Relaxed point defects in Nb3Ni6Al2 (Im-3m)

Each is one defect in a periodic cell, named by the atoms that it adds and removes. Nearby atoms may have rearranged, and its site needn't be the most stable one. Unless it was free, the lattice is the bulk crystal's, which may come from another functional.

One Nb vacancy (Al16Nb23Ni48), relaxed in r2SCAN:
87
Lattice="-8.2953 -8.2953 0 -8.2953 0 8.2953 16.5905 16.5905 -16.5905" pbc="T T T"
Nb 12.44 12.443 -14.611
Ni 5.428 8.293 -13.72
Ni 8.302 11.161 -13.72
Ni 7.03 9.567 -12.449
Nb 10.277 12.437 -12.437
Nb 12.44 14.611 -12.442
Ni 2.889 8.296 -11.177
Ni 5.425 8.288 -11.176
Ni 8.3 11.166 -11.166
Ni 8.302 13.721 -11.16
Al 6.208 6.216 -10.367
Al 10.36 10.364 -10.363
Al 2.072 6.235 -10.349
Al 6.24 10.342 -10.342
Nb 4.114 4.168 -10.235
Ni 1.27 4.158 -9.556
Ni 4.143 9.569 -9.569
Ni 7.03 12.449 -9.567
Ni 4.134 7.028 -9.548
Nb 0.012 2.19 -8.268
Ni 2.866 2.885 -8.282
Nb 0.023 6.131 -8.257
Al 2.254 8.267 -8.267
Nb 6.082 8.267 -8.267
Ni 2.889 11.178 -8.296
Ni 5.425 11.176 -8.287
Ni 5.428 13.721 -8.292
Ni 2.831 5.459 -8.237
Ni -1.253 4.156 -7.023
Ni 1.333 4.213 -6.957
Ni 4.134 9.549 -7.028
Ni 4.059 6.938 -6.938
Nb 4.11 4.169 -6.302
Al 2.067 2.08 -6.212
Al -2.066 6.222 -6.222
Al 6.196 6.211 -6.21
Al 2.072 10.35 -6.235
Al 6.208 10.367 -6.215
Nb -0.012 -0.003 -6.126
Nb 0.023 8.257 -6.13
Ni 0.065 5.481 -5.481
Ni 2.831 8.238 -5.459
Ni -2.887 -0.011 -5.405
Ni 0 2.883 -5.414
Nb -1.961 4.169 -4.169
Nb 1.975 4.194 -4.193
Nb 4.11 6.303 -4.168
Ni -1.253 7.024 -4.156
Ni 1.333 6.958 -4.212
Ni 1.27 9.557 -4.157
Nb 4.114 10.236 -4.167
Ni -1.268 1.267 -4.145
Ni 1.272 1.271 -4.138
Ni -2.869 -0.005 -2.862
Ni 0.001 2.869 -2.869
Ni 0 5.414 -2.883
Ni 2.866 8.283 -2.884
Nb 0.012 8.268 -2.19
Nb -0.023 0.01 -2.14
Al -2.105 2.1 -2.1
Al 2.067 6.212 -2.079
Ni -7.024 -4.156 -1.271
Ni -4.154 -1.286 -1.279
Ni -4.161 1.274 -1.273
Ni -1.268 4.146 -1.267
Ni -5.435 -2.871 0
Nb -6.122 -0.002 0.002
Nb -2.199 0.009 -0.009
Nb -0.023 2.14 -0.01
Ni -2.869 2.862 0.005
Ni -2.887 5.406 0.012
Nb -0.012 6.126 0.003
Ni -9.564 -4.156 1.276
Ni -7.018 -4.158 1.279
Ni -4.151 -1.285 1.285
Ni -4.154 1.28 1.286
Al -10.368 -6.224 2.077
Al -6.23 -2.077 2.077
Ni -8.301 -2.872 2.872
Ni -5.435 0 2.872
Nb -12.429 -6.314 4.154
Nb -10.266 -4.163 4.163
Ni -9.564 -1.276 4.156
Ni -7.018 -1.279 4.158
Al -14.512 -6.22 6.22
Al -10.368 -2.077 6.224
Nb -12.429 -4.153 6.314

One Ni vacancy (Al16Nb24Ni47), relaxed in r2SCAN:
87
Lattice="-8.2953 -8.2953 0 -8.2953 0 8.2953 16.5905 16.5905 -16.5905" pbc="T T T"
Nb 12.39 12.417 -14.609
Al 10.191 10.391 -14.494
Ni 5.467 8.308 -13.737
Ni 7.05 9.559 -12.436
Ni 9.541 9.559 -12.436
Nb 10.239 12.447 -12.439
Nb 12.424 14.601 -12.443
Ni 5.411 8.293 -11.166
Ni 8.295 11.153 -11.134
Al 6.208 6.231 -10.36
Nb 8.295 8.301 -10.444
Al 6.219 10.363 -10.366
Al 10.353 14.525 -10.36
Nb 4.128 4.147 -10.285
Ni 1.28 4.144 -9.562
Ni 4.132 7.026 -9.565
Ni 4.141 9.57 -9.56
Ni 7.015 12.44 -9.562
Nb 0 2.155 -8.282
Ni 2.875 5.421 -8.294
Ni 5.411 5.425 -8.297
Nb 0 6.112 -8.274
Nb 2.131 8.322 -8.269
Nb 6.092 8.306 -8.284
Ni 5.41 11.165 -8.289
Ni 1.279 4.14 -7.02
Ni 4.141 7.03 -7.02
Ni 4.1 9.606 -6.985
Ni 7.016 12.436 -7.02
Al 2.104 6.19 -6.207
Al 6.219 6.224 -6.228
Al 6.201 10.377 -6.213
Al 6.191 14.485 -6.207
Nb 0 0.013 -6.14
Nb 0 8.183 -6.095
Ni 0 2.861 -5.434
Ni 0 5.422 -5.432
Ni 2.828 8.308 -5.442
Ni 5.41 8.302 -5.426
Ni -1.28 -1.267 -4.151
Ni -1.279 1.275 -4.155
Nb 4.094 10.277 -4.173
Nb -4.128 -1.99 -4.148
Nb -1.964 4.156 -4.139
Nb 1.964 4.156 -4.139
Ni -1.287 7.002 -4.137
Ni 1.287 7.002 -4.137
Ni -5.411 -0.002 -2.87
Ni -2.875 0.001 -2.875
Ni 0 2.863 -2.874
Ni 0 5.437 -2.858
Nb 0 0.022 -2.183
Al -6.208 -2.064 -2.064
Al -6.219 2.068 -2.071
Al -2.104 2.088 -2.105
Ni -4.132 -1.27 -1.27
Ni -4.141 1.275 -1.265
Ni -1.287 4.158 -1.293
Ni 1.287 4.158 -1.293
Nb 0 2.2 -0.112
Ni -5.467 -5.442 0.013
Ni -5.411 -2.87 -0.002
Ni -2.875 -2.875 0.001
Nb -8.295 -2.149 0.006
Nb -6.092 0.011 0.011
Nb -2.131 0.027 0.027
Ni -5.41 2.869 0.007
Ni -2.828 2.854 0.013
Ni -9.541 -4.141 1.263
Ni -7.05 -4.141 1.263
Ni -4.141 -1.265 1.275
Ni -4.1 1.311 1.311
Nb -4.094 4.122 1.981
Al -10.191 -6.199 2.096
Al -6.219 -2.071 2.068
Al -6.201 2.082 2.082
Ni -8.295 -2.838 2.858
Ni -5.41 0.007 2.869
Nb -12.39 -6.314 4.122
Ni -7.015 -1.267 4.144
Ni -7.016 1.275 4.14
Nb -10.239 -4.144 4.152
Ni -13.715 -8.294 5.421
Ni -8.295 -2.889 5.406
Al -10.353 -2.065 6.23
Al -6.191 2.088 6.19
Nb -12.424 -4.148 6.305

One Al vacancy (Al15Nb24Ni48), relaxed in r2SCAN:
87
Lattice="-8.2953 -8.2953 0 -8.2953 0 8.2953 16.5905 16.5905 -16.5905" pbc="T T T"
Ni 11.107 11.107 -16.527
Nb 12.403 12.403 -14.605
Al 14.517 14.517 -14.517
Nb 8.336 8.336 -14.428
Ni 8.359 11.107 -13.779
Ni 7.035 9.565 -12.45
Ni 9.631 9.631 -12.506
Nb 10.281 12.403 -12.483
Nb 4.161 6.318 -12.43
Ni 7.018 7.018 -12.444
Ni 5.423 8.301 -11.168
Ni 8.303 11.173 -11.183
Nb 8.318 8.318 -10.492
Al 6.221 10.369 -10.369
Al 10.374 10.374 -10.379
Al 10.369 14.517 -10.369
Nb 4.161 4.161 -10.273
Al 6.249 6.249 -10.342
Ni 4.146 7.018 -9.573
Ni 4.14 9.565 -9.555
Ni 7.02 12.437 -9.571
Ni 9.572 12.443 -9.572
Ni 2.87 2.87 -8.298
Ni 2.871 5.425 -8.296
Ni 5.423 5.423 -8.289
Nb 2.162 8.336 -8.255
Nb 6.099 8.318 -8.272
Nb 8.294 10.467 -8.297
Ni 5.408 11.173 -8.288
Nb 8.282 14.421 -8.308
Ni 1.278 4.15 -7.017
Ni 4.14 7.035 -7.026
Ni 4.084 9.631 -6.959
Ni 7.018 12.443 -7.018
Nb 4.149 4.149 -6.319
Al 2.074 2.074 -6.221
Al 2.069 6.232 -6.226
Al 6.221 6.221 -6.221
Al 6.211 10.374 -6.216
Nb -0.001 -0.001 -6.124
Ni 2.811 8.359 -5.484
Ni -0.003 2.87 -5.425
Ni -0.001 5.425 -5.425
Ni 5.408 8.303 -5.417
Ni -1.275 -1.275 -4.153
Nb 4.125 6.344 -4.171
Ni 1.27 7.035 -4.155
Nb 4.107 10.281 -4.188
Ni -1.277 1.277 -4.147
Ni 1.278 1.278 -4.145
Nb 1.976 4.149 -4.146
Nb -1.978 4.161 -4.135
Ni -2.87 0.001 -2.87
Ni -0.001 2.871 -2.87
Ni 0.006 5.423 -2.872
Ni 2.878 8.303 -2.888
Nb -0.013 -0.013 -2.17
Al -6.226 -6.226 -2.064
Al -2.101 -2.101 -2.101
Al -2.074 2.074 -2.074
Al 2.074 6.221 -2.074
Nb -4.171 -4.171 -1.951
Ni -7.026 -4.155 -1.26
Ni -4.153 -1.275 -1.275
Ni -4.147 1.277 -1.277
Ni -1.277 4.146 -1.277
Nb -8.255 -6.133 0.04
Ni -5.417 -2.888 0.007
Ni -2.87 -2.87 0.001
Nb -8.272 -2.197 0.023
Nb -6.124 -0.001 -0.001
Nb -2.17 -0.013 -0.013
Ni -2.87 2.871 -0.001
Ni -9.555 -4.155 1.27
Ni -6.959 -4.211 1.336
Ni -4.147 -1.277 1.277
Ni -4.145 1.278 1.278
Al -10.359 -6.226 2.069
Al -6.216 -2.084 2.079
Ni -8.288 -2.888 2.878
Ni -5.425 -0.003 2.87
Ni -2.87 -0.001 2.871
Nb -12.442 -6.319 4.149
Nb -10.246 -4.171 4.125
Ni -7.018 -1.277 4.148
Ni -8.294 -2.87 5.425
Ni -5.425 -0.001 5.425
